Relaxed surfaces of ZnSnTa2Ru4 (P4/mmm)

Miller indices refer to the conventional cell with roughly a = 4.4 Å, c = 6.2 Å. A slab's termination, or an adsorbate's site, needn't be the most stable one. Unless it was free, the lattice is the bulk crystal's, which may come from another functional.

A (100) slab (12 Ru, 3 Sn, 6 Ta and 3 Zn atoms), relaxed in r2SCAN with the first 8 atoms held:
24
Lattice="4.4141 0 0 0 6.2267 0 0 0 25.9353" pbc="T T F"
Zn 0 0 11.864
Ru 2.207 1.529 11.864
Ta 0 3.113 11.864
Ru 2.207 4.698 11.864
Ta 2.207 0 14.071
Ru 0 1.529 14.071
Sn 2.207 3.113 14.071
Ru 0 4.698 14.071
Zn 0 0 7.288
Ru 2.207 1.486 7.542
Ru 2.207 4.74 7.542
Ta 0 3.113 7.552
Ta 2.207 0 9.621
Ru 0 1.529 9.638
Ru 0 4.698 9.638
Sn 2.207 3.113 9.654
Zn 0 0 16.257
Ru 2.207 1.539 16.3
Ta 0 3.113 16.338
Ru 2.207 4.688 16.3
Ta 2.207 0 18.343
Ru 0 1.57 18.363
Ru 0 4.657 18.363
Sn 2.207 3.113 18.85

A (112) slab (20 Ru, 5 Sn, 10 Ta and 5 Zn atoms), relaxed in r2SCAN:
40
Lattice="6.2425 0 0 0 8.8171 0 0 0 23.7563" pbc="T T F"
Sn 3.121 2.194 7.022
Zn 3.121 6.605 7.373
Ta 0 2.275 7.606
Ru 1.609 4.412 7.586
Ru 4.633 4.412 7.586
Ta 0 6.534 7.588
Ru 1.614 8.796 7.573
Ru 4.629 8.796 7.573
Ta 3.121 0.012 9.624
Ta 3.121 4.368 9.65
Ru 1.57 2.219 9.669
Ru 4.673 2.219 9.669
Zn 0 4.397 9.691
Ru 1.555 6.573 9.652
Ru 4.688 6.573 9.652
Sn 0 8.805 9.676
Ru 1.56 0.01 11.894
Ru 4.682 0.01 11.894
Ta 0 2.188 11.878
Zn 3.121 2.188 11.878
Ru 1.56 4.365 11.863
Ru 4.682 4.365 11.863
Ta 0 6.596 11.878
Sn 3.121 6.596 11.878
Ta 3.121 0.007 14.107
Ru 1.57 2.156 14.087
Ru 4.673 2.156 14.087
Sn 0 4.387 14.08
Ta 3.121 4.363 14.132
Ru 1.555 6.619 14.105
Ru 4.688 6.619 14.105
Zn 0 8.795 14.065
Ta 0 2.1 16.15
Ru 1.614 4.396 16.184
Ru 4.629 4.396 16.184
Ta 0 6.658 16.168
Ru 1.609 8.78 16.17
Ru 4.633 8.78 16.17
Zn 3.121 6.587 16.383
Sn 3.121 2.181 16.735

A (111) slab (32 Ru, 8 Sn, 16 Ta and 8 Zn atoms), relaxed in r2SCAN:
64
Lattice="6.2425 0 0 0 13.9304 0 0 0 26.0613" pbc="T T F"
Zn 3.121 12.436 7.558
Ta 0 12.254 7.686
Ru 1.608 10.472 8.291
Ru 4.635 10.472 8.291
Ru 1.571 3.519 8.392
Ru 4.671 3.519 8.392
Sn 3.121 8.194 8.385
Sn 0 1.389 8.472
Ta 3.121 1.605 8.929
Ta 0 8.39 8.965
Ru 1.53 13.276 9.484
Ru 4.713 13.276 9.484
Ru 1.615 6.266 9.587
Ru 4.628 6.266 9.587
Ta 0 4.187 10.25
Zn 3.121 4.215 10.333
Ta 3.121 11.113 10.261
Zn 0 11.158 10.295
Ru 1.546 2.085 10.94
Ru 4.696 2.085 10.94
Ru 1.567 9.054 10.919
Ru 4.675 9.054 10.919
Ta 0 0.016 11.601
Sn 0 6.91 11.623
Ta 3.121 6.96 11.566
Sn 3.121 13.902 11.625
Ru 1.562 11.807 12.339
Ru 4.68 11.807 12.339
Ru 1.562 4.819 12.367
Ru 4.681 4.819 12.367
Zn 0 2.768 13.044
Ta 3.121 2.777 13.041
Ta 0 9.726 13.021
Zn 3.121 9.735 13.017
Ru 1.559 0.697 13.723
Ru 4.683 0.697 13.723
Ru 1.56 7.685 13.694
Ru 4.683 7.685 13.694
Sn 3.121 5.593 14.438
Sn 0 12.532 14.436
Ta 0 5.544 14.495
Ta 3.121 12.487 14.46
Ru 1.554 3.449 15.142
Ru 4.688 3.449 15.142
Ru 1.575 10.419 15.122
Ru 4.667 10.419 15.122
Zn 0 8.288 15.729
Zn 3.121 1.345 15.766
Ta 0 1.39 15.8
Ta 3.121 8.317 15.812
Ru 1.507 6.237 16.474
Ru 4.736 6.237 16.474
Ru 1.592 13.158 16.577
Ru 4.651 13.158 16.577
Ta 3.121 4.114 17.096
Ta 0 10.899 17.132
Sn 3.121 11.114 17.589
Sn 0 4.309 17.676
Ru 1.55 8.985 17.67
Ru 4.693 8.985 17.67
Ru 1.514 2.031 17.77
Ru 4.729 2.031 17.77
Ta 3.121 0.25 18.376
Zn 0 0.067 18.503

A (113) slab (48 Ru, 12 Sn, 24 Ta and 12 Zn atoms), relaxed in r2SCAN:
96
Lattice="6.2425 0 0 0 22.4901 0 0 0 25.2699" pbc="T T F"
Sn 0 21.634 7.281
Ta 3.121 21.919 7.708
Ru 1.524 1.315 8.035
Ru 4.719 1.315 8.035
Ru 1.635 12.596 8.144
Ru 4.608 12.596 8.144
Zn 0 3.522 8.207
Zn 3.121 14.72 8.202
Ta 3.121 3.414 8.419
Ta 0 14.509 8.432
Sn 0 7.844 8.739
Ru 1.532 5.593 8.839
Ru 4.711 5.593 8.839
Ru 1.581 16.756 8.835
Ru 4.661 16.756 8.835
Sn 3.121 18.958 8.817
Ta 0 18.971 9.233
Ta 3.121 7.852 9.328
Ru 1.576 21.154 9.63
Ru 4.666 21.154 9.63
Ru 1.516 9.915 9.668
Ru 4.726 9.915 9.668
Ta 3.121 11.982 10.046
Ta 0 0.809 10.057
Zn 3.121 0.853 10.123
Zn 0 12.035 10.082
Ru 1.562 2.998 10.436
Ru 4.681 2.998 10.436
Ru 1.563 14.206 10.478
Ru 4.68 14.206 10.478
Ta 0 5.222 10.858
Sn 3.121 5.195 10.912
Sn 0 16.406 10.918
Ta 3.121 16.413 10.851
Ru 1.545 7.38 11.33
Ru 4.697 7.38 11.33
Ru 1.568 18.632 11.3
Ru 4.675 18.632 11.3
Ta 0 9.47 11.726
Zn 3.121 9.515 11.762
Ta 3.121 20.717 11.778
Zn 0 20.752 11.807
Ru 1.557 0.388 12.195
Ru 4.686 0.388 12.195
Ru 1.557 11.637 12.216
Ru 4.685 11.637 12.216
Sn 0 2.584 12.62
Ta 3.121 2.589 12.643
Ta 0 13.801 12.627
Sn 3.121 13.807 12.65
Ru 1.564 4.754 13.054
Ru 4.678 4.754 13.054
Ru 1.565 16.003 13.075
Ru 4.678 16.003 13.075
Zn 0 6.876 13.508
Ta 3.121 6.921 13.544
Zn 3.121 18.129 13.463
Ta 0 18.164 13.492
Ru 1.576 9.011 13.94
Ru 4.666 9.011 13.94
Ru 1.553 20.249 13.969
Ru 4.689 20.249 13.969
Sn 0 11.196 14.358
Ta 3.121 11.168 14.412
Ta 0 22.468 14.419
Sn 3.121 22.475 14.352
Ru 1.558 2.184 14.792
Ru 4.684 2.184 14.792
Ru 1.56 13.393 14.834
Ru 4.683 13.393 14.834
Zn 0 15.538 15.147
Ta 0 4.408 15.224
Zn 3.121 4.355 15.188
Ta 3.121 15.582 15.213
Ru 1.605 6.476 15.601
Ru 4.638 6.476 15.601
Ru 1.545 17.727 15.64
Ru 4.697 17.727 15.64
Ta 0 8.539 15.942
Ta 3.121 19.91 16.037
Ru 1.589 10.798 16.431
Ru 4.653 10.798 16.431
Ru 1.54 22.125 16.435
Ru 4.702 22.125 16.435
Sn 3.121 8.547 16.531
Sn 0 19.923 16.452
Ta 3.121 1.881 16.838
Ta 0 12.977 16.851
Zn 0 1.67 17.068
Ru 1.487 3.794 17.126
Ru 4.756 3.794 17.126
Zn 3.121 12.869 17.063
Ru 1.598 15.076 17.235
Ru 4.645 15.076 17.235
Ta 0 16.961 17.562
Sn 3.121 17.247 17.989
